Relaxed structures from a DFT study of B on Ga's site at the threading mixed (a+c) dislocation in GaN (P63mc)

They can include metastable forms and reference structures, such as a clean host or a free molecule. Learned potentials proposed many of the starting structures, and made any amorphous part.

The defect in the dipole's cell (BGa335N336), relaxed in r2SCAN:
672
Lattice="19.2073 -19.3712 2.4399 18.9034 19.3712 -3.2153 0 0 10.3674" pbc="T T T"
N 16.956 11.991 -1.87
N 21.715 9.213 -1.779
N 20.171 11.984 -1.76
N 23.338 11.995 -1.796
N 15.482 14.836 -1.815
N 18.727 14.768 -1.661
Ga 13.678 10.163 -1.555
N 21.92 14.763 -1.638
Ga 28.051 7.44 -1.52
Ga 26.455 10.161 -1.375
N 20.626 17.537 -1.433
N 17.451 17.571 -1.445
Ga 16.896 10.116 -1.278
Ga 15.34 12.943 -1.321
Ga 24.921 7.424 -1.205
Ga 20.118 10.132 -1.152
Ga 23.303 10.158 -1.183
Ga 24.939 12.915 -1.188
Ga 26.638 4.719 -1.132
Ga 18.554 7.348 -1.143
Ga 21.766 7.386 -1.088
Ga 18.574 12.898 -1.131
Ga 21.775 12.907 -1.092
Ga 17.154 15.698 -1.003
Ga 20.349 4.612 -0.913
Ga 23.529 4.646 -0.94
Ga 20.358 15.672 -0.94
Ga 28.604 2.083 -0.801
Ga 25.472 1.911 -0.697
Ga 19.079 18.453 -0.715
Ga 35.304 0.997 -0.629
Ga 32.165 1.286 -0.601
Ga 19.15 1.822 -0.621
Ga 22.313 1.864 -0.631
Ga 30.319 -0.533 -0.506
Ga 21.065 -0.928 -0.292
Ga 24.227 -0.889 -0.321
Ga 27.367 -0.81 -0.341
N 7.067 4.64 -0.279
N 32.294 4.727 -0.172
Ga 12.851 0.541 -0.125
Ga 34.025 3.805 -0.066
N 10.346 4.575 -0.113
N 8.855 7.395 -0.063
Ga 26.216 -3.633 0.022
Ga 9.879 0.843 0.03
Ga 6.725 0.914 0.038
N 31.308 -4.397 0.115
Ga 3.556 0.922 0.05
N 10.521 10.205 0.097
Ga 29.488 -3.559 0.239
N 12.116 7.323 0.218
Ga 16.794 -3.799 0.322
Ga 5.428 3.697 0.263
Ga 8.645 3.665 0.33
N 29.75 4.77 0.287
N 13.711 4.409 0.399
N 27.989 7.46 0.422
N 13.722 10.177 0.419
Ga 7.202 6.468 0.455
Ga 11.923 3.577 0.555
Ga 10.424 6.413 0.639
N 15.332 7.28 0.589
N 26.41 10.181 0.569
N 15.376 12.964 0.647
Ga 31.273 -6.293 0.722
N 12.203 -4.769 0.728
N 24.905 7.414 0.741
N 16.92 10.119 0.688
Ga 15.398 -6.586 0.839
B 31.069 4.402 0.78
N 26.656 4.688 0.809
N 18.573 7.328 0.821
N 20.119 10.133 0.806
N 23.283 10.165 0.768
N 18.573 12.915 0.829
N 24.895 12.946 0.761
N 10.643 -7.435 0.884
N 17.141 4.503 0.929
Ga 29.618 6.619 0.881
N 21.771 7.372 0.866
Ga 12.08 9.204 0.864
N 21.751 12.927 0.862
N 33.487 -1.668 0.994
N 20.382 4.579 1.048
N 23.556 4.619 1.012
Ga 13.673 6.287 1.015
N 17.132 15.725 0.958
N 20.323 15.704 1.016
Ga 13.841 -9.267 1.081
N 28.663 2.004 1.143
Ga 28.022 9.271 1.056
Ga 13.694 12.053 1.069
N 7.551 -7.388 1.233
Ga 13.846 -4.062 1.189
Ga 33.132 -3.542 1.241
Ga 15.278 9.172 1.186
N 19.038 18.493 1.239
Ga 12.275 -6.581 1.337
N 9.224 -4.663 1.265
N 35.349 1.03 1.327
N 32.248 1.302 1.336
N 19.179 1.778 1.339
N 22.346 1.831 1.326
N 25.512 1.874 1.261
Ga 26.516 6.529 1.312
Ga 24.884 9.248 1.338
Ga 16.935 11.978 1.347
N 30.299 -0.548 1.422
N 16.019 1.632 1.356
Ga 28.274 3.84 1.386
Ga 16.958 6.399 1.403
Ga 18.514 9.197 1.401
Ga 23.341 11.992 1.437
Ga 15.45 14.795 1.397
Ga 10.693 -9.237 1.501
N 6.158 -4.607 1.493
Ga 20.2 6.449 1.547
Ga 23.384 6.477 1.516
Ga 21.722 9.223 1.452
Ga 20.158 11.976 1.466
N 11.201 -1.983 1.563
N 24.251 -0.924 1.634
N 27.381 -0.85 1.609
Ga 15.626 3.504 1.597
Ga 18.702 14.744 1.561
Ga 21.901 14.747 1.59
N 8.055 -1.848 1.682
N 14.766 -1.365 1.707
N 17.91 -1.059 1.726
N 21.089 -0.967 1.665
Ga 35.139 -0.856 1.737
Ga 18.828 3.651 1.746
Ga 25.181 3.735 1.677
Ga 9.163 -6.502 1.778
Ga 10.829 -3.821 1.849
N 4.892 -1.831 1.757
N 12.835 0.571 1.805
Ga 22.023 3.697 1.768
N 34.162 3.864 1.836
Ga 17.425 17.534 1.779
Ga 20.597 17.513 1.794
N 23.037 -3.713 1.947
Ga 32.119 -0.594 1.877
N 19.876 -3.752 2.025
N 26.245 -3.673 1.984
N 3.586 0.944 2.005
N 6.751 0.941 1.993
N 9.894 0.884 1.982
Ga 23.985 0.953 2.044
Ga 27.171 1.039 1.981
Ga 30.37 1.454 1.96
N 23.047 -14.726 2.126
Ga 7.764 -3.707 2.131
Ga 17.68 0.828 2.108
Ga 20.818 0.91 2.08
Ga 33.84 2.008 2.126
N 19.856 -14.722 2.199
N 21.621 -6.489 2.194
N 24.816 -6.46 2.173
N 29.512 -3.564 2.186
N 5.46 3.721 2.221
N 31.094 3.999 2.164
N 21.614 -11.983 2.276
N 24.818 -11.97 2.255
N 23.263 -9.226 2.265
N 26.483 -9.199 2.321
N 28.057 -6.401 2.323
N 16.773 -3.882 2.259
Ga 4.628 -3.691 2.251
Ga 29.052 -1.669 2.347
Ga 14.657 0.577 2.252
N 8.678 3.7 2.293
N 16.678 -14.661 2.405
N 18.449 -11.975 2.444
N 20.084 -9.25 2.367
N 18.47 -6.541 2.379
Ga 19.562 -1.885 2.442
Ga 22.725 -1.839 2.385
Ga 25.89 -1.788 2.376
Ga 12.88 -1.399 2.407
Ga 9.703 -1.002 2.384
Ga 6.516 -0.929 2.449
N 7.227 6.488 2.415
Ga 19.588 -18.443 2.525
Ga 16.395 -2.034 2.536
Ga 3.342 -0.923 2.487
N 11.956 3.597 2.514
N 16.924 -9.264 2.629
N 10.461 6.431 2.606
Ga 21.445 -15.682 2.725
N 31.341 -6.296 2.7
Ga 21.495 -4.623 2.693
Ga 24.673 -4.582 2.668
Ga 11.562 1.7 2.713
Ga 2.036 1.847 2.733
Ga 8.381 1.818 2.724
Ga 5.205 1.851 2.71
Ga 18.272 -15.668 2.841
N 15.292 -11.955 2.768
Ga 23.237 -7.371 2.847
N 15.34 -6.556 2.778
Ga 27.93 -4.497 2.793
Ga 32.692 4.71 2.788
N 29.558 6.564 2.814
N 12.116 9.197 2.837
Ga 20.043 -12.921 2.949
Ga 23.21 -12.909 2.856
Ga 21.69 -10.155 2.943
Ga 24.869 -10.126 2.914
Ga 26.442 -7.327 2.901
Ga 18.39 -4.685 2.862
Ga 7.092 4.614 2.942
Ga 28.081 -10.114 3.036
N 13.784 -9.231 3.02
Ga 20.086 -7.412 2.956
N 13.728 -3.777 3.006
N 13.736 6.298 2.993
N 27.973 9.247 2.998
N 13.717 12.065 3.043
Ga 18.542 -10.167 3.128
Ga 29.678 -7.274 3.137
Ga 10.355 4.532 3.099
Ga 16.906 -12.89 3.191
N 12.186 -11.862 3.202
Ga 16.964 -7.444 3.242
N 33.117 -3.537 3.196
Ga 8.847 7.379 3.154
N 15.309 9.17 3.159
N 12.213 -6.523 3.277
Ga 15.319 -4.718 3.333
N 28.144 3.755 3.323
N 26.461 6.488 3.255
N 24.855 9.232 3.284
Ga 10.488 10.194 3.309
N 16.955 11.993 3.314
N 10.631 -9.196 3.442
Ga 31.361 -4.428 3.351
N 16.984 6.378 3.37
Ga 12.079 7.298 3.428
N 18.528 9.193 3.363
N 21.715 9.213 3.405
N 20.17 11.984 3.424
N 23.338 11.995 3.388
N 15.48 14.841 3.369
Ga 15.399 -10.153 3.459
N 15.547 3.521 3.53
Ga 29.749 4.761 3.455
N 20.188 6.425 3.504
N 23.349 6.446 3.466
N 18.726 14.769 3.523
N 21.92 14.764 3.546
Ga 13.779 -12.804 3.629
N 25.103 3.685 3.625
Ga 13.761 4.42 3.64
Ga 13.678 10.164 3.629
Ga 13.84 -7.437 3.677
N 9.101 -6.458 3.721
N 35.102 -0.816 3.691
N 18.781 3.621 3.704
N 21.967 3.656 3.722
Ga 28.052 7.455 3.676
N 17.448 17.575 3.739
N 10.734 -3.736 3.785
N 32.078 -0.574 3.815
Ga 15.299 7.289 3.8
Ga 26.453 10.165 3.809
N 20.624 17.538 3.751
Ga 12.261 -10.086 3.879
N 27.11 0.987 3.942
N 30.327 1.422 3.917
Ga 16.896 10.116 3.905
Ga 15.339 12.945 3.863
Ga 12.35 -4.723 3.973
N 20.764 0.862 4.034
N 23.923 0.9 4.001
Ga 18.555 7.349 4.041
Ga 24.923 7.423 3.978
Ga 20.118 10.132 4.032
Ga 23.303 10.158 4.001
Ga 24.938 12.917 3.996
Ga 10.704 -7.408 4.13
N 7.698 -3.657 4.078
N 17.629 0.789 4.057
N 33.843 2.09 4.072
Ga 17.094 4.555 4.142
Ga 26.66 4.716 4.051
Ga 21.767 7.386 4.095
Ga 18.574 12.899 4.053
Ga 21.775 12.907 4.092
N 4.577 -3.653 4.203
Ga 33.461 -1.732 4.217
N 14.62 0.551 4.185
Ga 23.536 4.646 4.241
Ga 17.153 15.701 4.182
Ga 20.357 15.673 4.244
N 22.674 -1.889 4.34
N 25.841 -1.842 4.331
N 28.98 -1.742 4.298
N 12.826 -1.324 4.343
N 9.645 -0.95 4.344
Ga 20.352 4.612 4.27
N 19.511 -1.937 4.397
N 3.292 -0.882 4.441
N 6.459 -0.883 4.405
Ga 28.615 2.108 4.377
N 19.62 -18.418 4.48
Ga 7.577 -7.387 4.473
Ga 9.252 -4.686 4.509
N 16.393 -2.111 4.487
Ga 25.479 1.915 4.487
Ga 19.077 18.454 4.47
N 21.447 -4.661 4.645
N 24.647 -4.616 4.628
Ga 35.333 0.974 4.555
Ga 32.216 1.253 4.56
Ga 15.993 1.711 4.578
Ga 19.151 1.822 4.563
Ga 22.316 1.866 4.552
N 21.483 -15.659 4.678
Ga 6.151 -4.622 4.728
Ga 30.318 -0.493 4.678
N 11.499 1.783 4.672
N 1.99 1.888 4.687
N 5.162 1.891 4.666
N 8.341 1.866 4.681
N 32.535 4.757 4.741
N 18.334 -15.639 4.787
N 23.226 -12.891 4.81
N 23.219 -7.386 4.802
N 18.316 -4.738 4.807
N 27.923 -4.543 4.764
Ga 11.149 -2.068 4.797
Ga 27.369 -0.801 4.842
N 20.05 -12.901 4.898
N 21.68 -10.15 4.894
N 24.878 -10.122 4.872
N 20.046 -7.428 4.904
N 26.448 -7.342 4.865
Ga 8.023 -1.881 4.908
Ga 14.737 -1.282 4.944
Ga 17.89 -0.996 4.948
Ga 21.066 -0.926 4.892
Ga 24.229 -0.887 4.862
N 7.071 4.64 4.904
N 28.106 -10.113 5.002
Ga 4.863 -1.853 4.985
N 16.908 -12.855 5.131
N 18.516 -10.159 5.072
N 29.714 -7.29 5.11
Ga 12.851 0.541 5.058
Ga 34.147 3.786 5.054
N 10.348 4.575 5.071
N 8.857 7.395 5.121
Ga 18.083 -17.504 5.242
N 16.902 -7.465 5.184
Ga 23.015 -3.676 5.174
Ga 26.218 -3.628 5.206
Ga 9.88 0.843 5.214
Ga 3.561 0.92 5.234
Ga 6.727 0.913 5.222
N 15.203 -4.806 5.271
N 31.31 -4.395 5.298
Ga 19.866 -3.709 5.257
N 10.521 10.206 5.281
Ga 19.944 -14.756 5.428
Ga 23.096 -14.752 5.354
N 15.362 -10.147 5.4
Ga 21.625 -6.46 5.425
Ga 24.802 -6.43 5.399
Ga 29.495 -3.554 5.423
Ga 5.434 3.696 5.448
N 29.583 4.793 5.414
N 12.117 7.323 5.402
Ga 21.655 -11.991 5.508
Ga 24.833 -11.978 5.48
Ga 23.273 -9.215 5.494
Ga 26.472 -9.191 5.543
Ga 28.023 -6.377 5.541
Ga 16.796 -3.796 5.505
Ga 8.648 3.665 5.514
Ga 16.865 -14.702 5.636
N 13.782 -12.795 5.557
Ga 20.119 -9.237 5.603
N 13.767 -7.47 5.616
Ga 18.498 -6.507 5.619
N 13.713 4.408 5.584
Ga 7.204 6.469 5.638
N 27.995 7.468 5.616
N 13.722 10.177 5.602
Ga 18.524 -11.984 5.68
Ga 11.924 3.576 5.739
N 12.205 -10.12 5.818
Ga 10.425 6.413 5.822
N 15.332 7.28 5.773
N 26.412 10.183 5.754
N 15.376 12.965 5.831
Ga 16.987 -9.259 5.87
Ga 31.274 -6.291 5.906
N 12.204 -4.765 5.912
Ga 31.204 4.055 5.884
N 24.902 7.417 5.924
N 16.919 10.12 5.871
N 24.896 12.947 5.945
Ga 15.412 -11.955 6.015
Ga 15.4 -6.581 6.023
N 26.624 4.686 5.997
N 18.572 7.328 6.004
Ga 12.081 9.204 6.048
N 20.119 10.134 5.99
N 23.283 10.167 5.951
N 18.573 12.918 6.013
N 21.751 12.929 6.045
N 10.642 -7.428 6.069
N 17.139 4.503 6.113
Ga 29.618 6.591 6.064
N 21.769 7.373 6.05
N 17.131 15.731 6.143
N 33.481 -1.657 6.179
N 20.377 4.579 6.231
N 23.543 4.62 6.194
Ga 13.673 6.287 6.198
Ga 28.024 9.273 6.242
N 20.322 15.706 6.2
Ga 13.848 -9.259 6.264
N 28.658 2.015 6.332
Ga 13.695 12.054 6.252
N 7.55 -7.385 6.417
N 9.223 -4.661 6.449
Ga 13.847 -4.057 6.373
Ga 33.131 -3.537 6.428
N 25.508 1.873 6.446
Ga 15.278 9.172 6.37
N 19.036 18.499 6.424
Ga 12.286 -11.914 6.456
Ga 12.276 -6.577 6.521
N 35.342 1.035 6.516
N 32.231 1.334 6.495
N 16.019 1.632 6.54
N 19.178 1.778 6.523
N 22.345 1.831 6.51
Ga 26.513 6.531 6.491
Ga 24.884 9.249 6.521
Ga 16.935 11.979 6.531
N 30.295 -0.532 6.602
Ga 28.229 3.845 6.601
Ga 16.957 6.399 6.587
Ga 18.514 9.198 6.585
Ga 21.721 9.224 6.635
Ga 20.158 11.977 6.649
Ga 23.341 11.993 6.621
Ga 15.451 14.797 6.581
Ga 10.692 -9.231 6.684
N 6.157 -4.605 6.676
N 11.2 -1.981 6.747
Ga 20.198 6.449 6.73
Ga 23.382 6.478 6.699
Ga 18.7 14.748 6.744
N 21.089 -0.967 6.849
N 24.251 -0.926 6.817
N 27.381 -0.853 6.792
Ga 15.622 3.505 6.779
Ga 21.9 14.748 6.774
N 4.891 -1.83 6.941
N 8.054 -1.846 6.865
N 14.765 -1.366 6.89
N 17.909 -1.06 6.91
Ga 35.136 -0.851 6.926
Ga 18.825 3.651 6.93
Ga 25.159 3.733 6.861
Ga 9.162 -6.499 6.962
Ga 10.829 -3.819 7.033
N 12.835 0.572 6.988
Ga 22.015 3.697 6.951
N 34.094 3.88 7
Ga 17.422 17.544 6.964
Ga 20.595 17.517 6.978
N 23.037 -3.713 7.131
Ga 32.111 -0.585 7.063
N 18.039 -17.456 7.197
N 19.877 -3.752 7.208
N 26.246 -3.673 7.168
N 3.584 0.945 7.19
N 6.75 0.942 7.177
N 9.894 0.884 7.166
Ga 23.982 0.95 7.229
Ga 27.167 1.034 7.163
Ga 30.36 1.464 7.205
N 23.059 -14.725 7.309
Ga 7.763 -3.705 7.316
Ga 17.679 0.827 7.291
Ga 20.817 0.909 7.264
Ga 33.828 2.023 7.311
N 19.886 -14.722 7.38
N 24.821 -11.969 7.438
N 23.266 -9.225 7.449
N 21.623 -6.488 7.377
N 24.817 -6.459 7.357
N 16.774 -3.882 7.442
Ga 4.627 -3.69 7.435
N 29.515 -3.562 7.367
Ga 14.657 0.577 7.436
N 5.457 3.722 7.406
N 21.622 -11.981 7.459
N 26.484 -9.198 7.505
N 28.058 -6.4 7.506
Ga 29.052 -1.668 7.529
N 8.678 3.7 7.477
N 16.772 -14.655 7.579
N 18.467 -11.969 7.625
N 20.089 -9.247 7.55
N 18.473 -6.539 7.563
Ga 19.562 -1.885 7.626
Ga 22.725 -1.84 7.569
Ga 25.889 -1.789 7.561
Ga 12.878 -1.397 7.59
Ga 9.703 -1.001 7.568
Ga 6.516 -0.929 7.633
N 7.226 6.488 7.599
Ga 19.6 -18.451 7.707
Ga 16.395 -2.035 7.72
Ga 3.341 -0.922 7.671
N 11.956 3.597 7.697
N 31.058 3.721 7.693
N 16.932 -9.259 7.814
N 10.46 6.431 7.789
Ga 21.464 -15.684 7.911
N 31.341 -6.296 7.884
Ga 21.496 -4.622 7.877
Ga 24.674 -4.583 7.851
Ga 11.562 1.701 7.897
Ga 2.033 1.848 7.917
Ga 8.38 1.819 7.908
Ga 5.204 1.851 7.895
Ga 18.323 -15.677 8.031
Ga 23.216 -12.908 8.04
N 15.329 -11.945 7.961
Ga 23.238 -7.371 8.031
N 15.341 -6.558 7.962
Ga 18.391 -4.684 8.047
Ga 27.932 -4.495 7.977
N 29.554 6.517 8.006
N 12.116 9.197 8.021
Ga 20.055 -12.921 8.132
Ga 21.693 -10.154 8.127
Ga 24.871 -10.126 8.098
Ga 20.088 -7.41 8.14
Ga 26.443 -7.327 8.084
Ga 7.09 4.614 8.126
Ga 32.61 4.657 8.139
Ga 28.082 -10.113 8.22
N 13.789 -9.237 8.203
N 13.729 -3.779 8.192
N 13.736 6.298 8.177
N 27.975 9.239 8.183
N 13.717 12.064 8.226
Ga 18.548 -10.164 8.312
Ga 29.678 -7.274 8.32
Ga 10.354 4.532 8.283
Ga 8.846 7.379 8.337
N 15.309 9.17 8.342
Ga 16.936 -12.889 8.379
N 12.216 -11.897 8.398
Ga 16.967 -7.442 8.426
N 33.117 -3.535 8.38
N 26.452 6.487 8.434
N 12.215 -6.525 8.46
Ga 15.319 -4.72 8.517
Ga 31.363 -4.428 8.537
N 18.528 9.193 8.546
N 24.855 9.232 8.468
Ga 10.487 10.193 8.493
Ga 15.409 -10.15 8.646
N 10.64 -9.205 8.625
N 28.135 3.76 8.553
N 16.983 6.378 8.553
Ga 12.078 7.298 8.611
N 15.546 3.521 8.713
Ga 29.759 4.725 8.724
N 20.187 6.425 8.688
N 23.346 6.446 8.65
Ga 13.825 -12.84 8.785
N 25.091 3.68 8.81
Ga 13.76 4.42 8.824
Ga 13.84 -7.442 8.86
N 9.105 -6.461 8.905
N 35.101 -0.802 8.878
N 18.779 3.621 8.888
N 21.962 3.655 8.906
N 10.735 -3.737 8.969
N 32.085 -0.566 8.996
Ga 15.298 7.289 8.983
Ga 12.269 -10.106 9.058
N 27.095 0.975 9.123
N 30.279 1.325 9.134
Ga 12.35 -4.725 9.157
N 17.628 0.789 9.241
N 20.762 0.86 9.217
N 23.917 0.897 9.185
Ga 10.709 -7.414 9.312
N 7.699 -3.658 9.262
N 33.797 2.12 9.264
Ga 17.093 4.555 9.326
N 4.577 -3.652 9.386
Ga 33.463 -1.724 9.4
N 14.62 0.55 9.369
N 22.672 -1.891 9.523
N 25.838 -1.848 9.516
N 28.971 -1.771 9.485
N 12.825 -1.324 9.526
N 9.644 -0.95 9.528
N 19.51 -1.939 9.581
N 3.291 -0.88 9.625
N 6.459 -0.883 9.589
N 19.617 -18.417 9.664
Ga 7.577 -7.386 9.657
Ga 9.253 -4.688 9.692
N 16.392 -2.112 9.671
N 21.445 -4.664 9.829
N 24.644 -4.619 9.812
Ga 15.993 1.711 9.762
N 5.159 1.891 9.85
N 21.475 -15.658 9.866
Ga 6.151 -4.621 9.912
N 27.919 -4.551 9.948
N 11.499 1.783 9.856
N 1.982 1.89 9.871
N 8.34 1.866 9.864
N 18.314 -15.639 9.982
N 23.223 -12.891 9.995
N 23.217 -7.387 9.986
N 26.445 -7.345 10.048
N 18.314 -4.742 9.992
Ga 11.149 -2.069 9.98
N 20.043 -12.903 10.082
N 21.677 -10.152 10.079
N 24.876 -10.123 10.056
N 20.043 -7.431 10.088
Ga 8.023 -1.881 10.092
Ga 14.736 -1.283 10.128
Ga 17.889 -0.997 10.132
N 28.106 -10.114 10.186
Ga 4.862 -1.852 10.169
N 16.898 -12.868 10.32
N 18.51 -10.166 10.257
N 29.714 -7.292 10.294
Ga 18.078 -17.505 10.429
N 16.897 -7.476 10.37
Ga 19.864 -3.712 10.441
Ga 23.013 -3.678 10.358
Ga 23.09 -14.752 10.539
N 15.203 -4.811 10.455
Ga 19.928 -14.757 10.617
N 15.348 -10.172 10.587
Ga 21.622 -6.463 10.609
Ga 24.8 -6.432 10.583
Ga 21.65 -11.993 10.692
Ga 24.831 -11.979 10.664
Ga 23.271 -9.216 10.678
Ga 26.47 -9.193 10.727
Ga 28.021 -6.381 10.725
Ga 16.812 -14.714 10.822
N 13.748 -12.886 10.751
Ga 20.113 -9.241 10.787
N 13.765 -7.478 10.8
Ga 18.493 -6.513 10.803
Ga 18.513 -11.992 10.867
N 12.203 -10.136 10.996
Ga 16.976 -9.274 11.054
Ga 15.383 -11.987 11.191
Ga 12.265 -11.93 11.633
N 18.021 -17.45 12.382
